Relaxed crystal structures

NaCaAs (P-62m), relaxed in HSE06:
{"group": "P-62m", "cell": {"a": 7.579, "c": 4.418}, "sites": [["Ca", "3g", 0.5862, 0, 0.5], ["Na", "3f", 0.2434, 0, 0], ["As", "1b", 0, 0, 0.5], ["As", "2c", "1/3", "2/3", 0]]}

KCaAs (F-43m), relaxed in HSE06:
{"group": "F-43m", "cell": {"a": 7.35}, "sites": [["Ca", "4a", 0, 0, 0], ["K", "4b", 0.5, 0.5, 0.5], ["As", "4c", 0.25, 0.25, 0.25]]}
